Relaxed structures: Fdd2 PdF4(100) on P42/mnm SnO2(101)

2 cells of PdF4(100) on 2 of SnO2(101), with [01-1] along [10-1]; the film is strained by +4.8% and −1.4% in the plane and −1.6% along its normal. The learned potential PET-MAD placed the film on the substrate, for up to three pairs of terminations. DFT then relaxed up to 6 Å on each side of the interface, with the rest of the substrate held and the rest of the film rigid, and the same atoms of each slab alone.

The interface (80 F, 56 O, 20 Pd and 28 Sn atoms), relaxed in r2SCAN+rVV10:
184
Lattice="0 5.7317 0 -9.5039 0 0 0 0 56" pbc="T T F"
O -8.627 0.989 7.558
O -3.876 0.989 7.558
O -8.009 3.851 7.556
O -3.257 3.851 7.556
Sn -7.309 2.227 8.43
Sn -2.557 2.227 8.43
Sn -9.322 5.092 8.43
Sn -4.57 5.092 8.43
O -6.218 0.513 9.128
O -1.466 0.513 9.128
O -5.663 3.379 9.13
O -0.911 3.379 9.13
O -8.049 2.027 10.311
O -3.297 2.027 10.311
O -8.584 4.892 10.312
O -3.832 4.892 10.312
Sn -7.097 0.357 11.037
Sn -2.345 0.357 11.037
Sn -4.784 3.222 11.038
Sn -0.032 3.222 11.038
O -5.679 1.568 11.858
O -0.927 1.568 11.858
O -6.204 4.433 11.856
O -1.452 4.433 11.856
O -8.052 0.232 12.885
O -3.3 0.232 12.885
O -8.58 3.098 12.885
O -3.828 3.098 12.885
Sn -4.752 1.436 13.697
Sn 0 1.436 13.697
Sn -7.128 4.302 13.697
Sn -2.376 4.302 13.697
O -6.204 2.64 14.51
O -1.452 2.64 14.51
O -5.676 5.506 14.51
O -0.923 5.506 14.51
O -8.58 1.306 15.542
O -3.828 1.306 15.542
O -8.052 4.172 15.542
O -3.3 4.172 15.542
Sn -7.128 2.51 16.355
Sn -2.376 2.51 16.355
Sn -4.752 5.376 16.355
Sn 0 5.376 16.355
O -6.204 0.848 17.167
O -1.452 0.848 17.167
O -5.676 3.714 17.167
O -0.923 3.714 17.167
O -8.052 2.38 18.199
O -3.3 2.38 18.199
O -8.58 5.246 18.199
O -3.828 5.246 18.199
Sn -7.128 0.718 19.012
Sn -2.376 0.718 19.012
Sn -4.752 3.584 19.012
Sn 0 3.584 19.012
O -5.676 1.922 19.824
O -0.923 1.922 19.824
O -6.204 4.788 19.824
O -1.452 4.788 19.824
O -3.333 0.561 20.844
O -8.043 0.605 20.852
O -8.577 3.468 20.865
O -3.872 3.466 20.859
Sn -7.1 4.69 21.643
Sn -4.722 1.792 21.698
Sn -0.006 1.805 21.656
Sn -2.416 4.633 21.675
O -0.957 0.136 22.41
O -1.573 2.895 22.356
O -6.189 3.021 22.459
O -5.699 0.182 22.574
O -8.566 1.582 23.512
O -3.793 1.64 23.541
O -7.985 4.618 23.467
O -3.283 4.496 23.576
Sn -7.211 2.902 24.215
Sn -0.13 5.589 24.231
Sn -2.262 2.791 24.344
Sn -4.756 5.722 24.408
O -0.537 3.715 24.677
O -1.425 1.124 25.231
O -5.997 4.26 25.241
O -6.135 1.679 25.414
F -3.613 2.991 25.928
F -8.777 0.072 26.101
F -3.914 0.254 26.077
F -1.792 4.613 26.497
Pd -5.394 3.01 26.717
Pd -0.922 0.388 27.121
F -7.165 3.138 27.619
F -0.032 1.999 27.876
F -4.891 1.799 28.045
F -4.882 4.503 27.99
F -7.265 0.522 28.11
F -2.531 0.555 28.189
F -2.579 3.3 28.376
F -0.24 5.111 28.523
Pd -7.911 1.952 29.079
Pd -3.307 4.76 29.236
F -8.74 3.491 30.134
F -4.122 0.605 30.228
F -6.442 2.043 30.193
F -6.483 4.893 30.298
F -8.721 0.761 30.386
F -1.717 1.979 30.372
F -4.15 3.449 30.37
F -1.914 4.885 30.44
Pd -3.261 1.935 31.379
Pd -7.988 4.821 31.359
F -7.319 0.477 32.543
F -2.616 0.6 32.46
F -4.94 1.91 32.463
F -0.236 2.032 32.548
F -2.567 3.343 32.543
F -7.368 3.465 32.46
F -0.188 4.776 32.463
F -4.988 4.898 32.548
Pd -5.616 0.511 33.64
Pd -0.864 3.377 33.64
F -4.132 0.669 34.73
F -6.446 2.051 34.677
F -8.884 3.535 34.73
F -1.694 4.916 34.677
F -8.879 0.667 34.757
F -1.685 2.047 34.807
F -4.127 3.533 34.757
F -6.437 4.913 34.807
Pd -0.863 0.509 35.843
Pd -5.615 3.374 35.843
F -2.564 0.477 36.94
F -4.992 2.032 36.937
F -7.316 3.343 36.94
F -0.24 4.898 36.937
F -7.363 0.599 37.025
F -0.191 1.91 37.02
F -2.612 3.465 37.025
F -4.943 4.776 37.02
Pd -7.992 1.944 38.117
Pd -3.24 4.81 38.117
F -4.07 0.618 39.154
F -6.508 2.102 39.207
F -1.751 2.1 39.234
F -8.822 3.483 39.154
F -6.503 4.965 39.234
F -1.756 4.968 39.207
F -8.813 0.614 39.284
F -4.061 3.48 39.284
Pd -3.239 1.942 40.32
Pd -7.991 4.807 40.32
F -2.616 0.6 41.414
F -4.94 1.91 41.417
F -7.368 3.465 41.414
F -0.188 4.776 41.417
F -7.319 0.477 41.497
F -0.236 2.032 41.502
F -2.567 3.343 41.497
F -4.988 4.898 41.502
Pd -5.616 0.511 42.595
Pd -0.864 3.377 42.595
F -4.117 0.57 43.663
F -6.432 2.026 43.667
F -1.687 2.036 43.749
F -8.87 3.436 43.663
F -6.439 4.902 43.749
F -1.68 4.892 43.667
F -8.833 0.57 43.779
F -4.081 3.436 43.779
Pd -0.862 0.518 44.81
Pd -5.614 3.384 44.81
F -2.566 0.539 45.848
F -7.317 3.405 45.848
F -4.933 2.059 45.904
F -0.181 4.925 45.904
F -0.212 1.929 45.982
F -4.964 4.794 45.982
F -7.286 0.668 46.266
F -2.534 3.534 46.266
Pd -8.074 2.084 47.13
Pd -3.322 4.95 47.13
F -6.688 2.441 48.283
F -1.936 5.307 48.283
F -8.91 1.043 48.402
F -4.158 3.908 48.402

The strained slab of Fdd2 PdF4(100) alone (80 F and 20 Pd atoms), relaxed in r2SCAN+rVV10:
100
Lattice="0 5.7317 0 -9.5039 0 0 0 0 35.84" pbc="T T F"
F -6.587 2.474 6.542
F -1.836 5.34 6.542
F -9.104 0.998 6.648
F -4.351 3.863 6.649
Pd -0.99 0.656 7.801
Pd -5.742 3.521 7.802
F -4.955 2.108 8.657
F -0.204 4.974 8.656
F -2.63 0.513 8.944
F -7.382 3.379 8.944
F -7.362 0.641 8.989
F -2.61 3.507 8.988
F -0.221 1.984 9.065
F -4.973 4.85 9.066
Pd -8.028 1.961 10.102
Pd -3.276 4.826 10.102
F -6.481 2.01 11.117
F -1.729 4.875 11.117
F -8.834 0.597 11.24
F -4.091 0.607 11.165
F -1.773 2.017 11.232
F -8.844 3.474 11.165
F -4.081 3.462 11.239
F -6.524 4.883 11.232
Pd -3.266 1.95 12.312
Pd -8.018 4.816 12.312
F -2.626 0.605 13.396
F -4.95 1.915 13.399
F -7.378 3.47 13.396
F -0.198 4.781 13.399
F -7.329 0.482 13.479
F -0.246 2.037 13.484
F -2.577 3.348 13.479
F -4.998 4.903 13.484
Pd -5.626 0.516 14.576
Pd -0.874 3.382 14.576
F -6.456 2.056 15.613
F -1.705 4.921 15.613
F -8.889 0.672 15.693
F -4.142 0.674 15.666
F -1.696 2.052 15.743
F -8.894 3.54 15.666
F -4.137 3.538 15.693
F -6.448 4.918 15.743
Pd -0.873 0.514 16.779
Pd -5.625 3.379 16.779
F -2.574 0.482 17.876
F -5.002 2.037 17.873
F -7.326 3.348 17.876
F -0.25 4.903 17.873
F -7.374 0.604 17.961
F -0.201 1.915 17.956
F -2.622 3.47 17.961
F -4.953 4.781 17.956
Pd -8.002 1.949 19.054
Pd -3.25 4.815 19.054
F -4.081 0.623 20.09
F -6.518 2.107 20.143
F -8.832 3.489 20.09
F -1.766 4.973 20.143
F -8.824 0.619 20.22
F -1.761 2.105 20.171
F -4.072 3.485 20.22
F -6.513 4.971 20.171
Pd -3.249 1.946 21.256
Pd -8.001 4.812 21.256
F -7.329 0.482 22.433
F -2.626 0.605 22.35
F -4.95 1.915 22.354
F -0.246 2.037 22.439
F -2.577 3.348 22.433
F -7.378 3.47 22.35
F -0.198 4.781 22.354
F -4.998 4.903 22.439
Pd -5.626 0.516 23.531
Pd -0.874 3.382 23.531
F -4.128 0.575 24.599
F -6.442 2.031 24.603
F -8.88 3.441 24.599
F -1.69 4.897 24.603
F -8.844 0.575 24.715
F -1.697 2.041 24.685
F -4.092 3.44 24.715
F -6.449 4.907 24.685
Pd -0.872 0.523 25.747
Pd -5.624 3.389 25.747
F -2.576 0.544 26.784
F -4.944 2.064 26.84
F -7.328 3.41 26.784
F -0.192 4.93 26.84
F -0.222 1.934 26.918
F -4.974 4.799 26.918
F -7.296 0.673 27.202
F -2.544 3.539 27.202
Pd -8.084 2.089 28.066
Pd -3.332 4.955 28.066
F -6.698 2.446 29.219
F -1.946 5.312 29.219
F -8.92 1.048 29.339
F -4.168 3.913 29.339
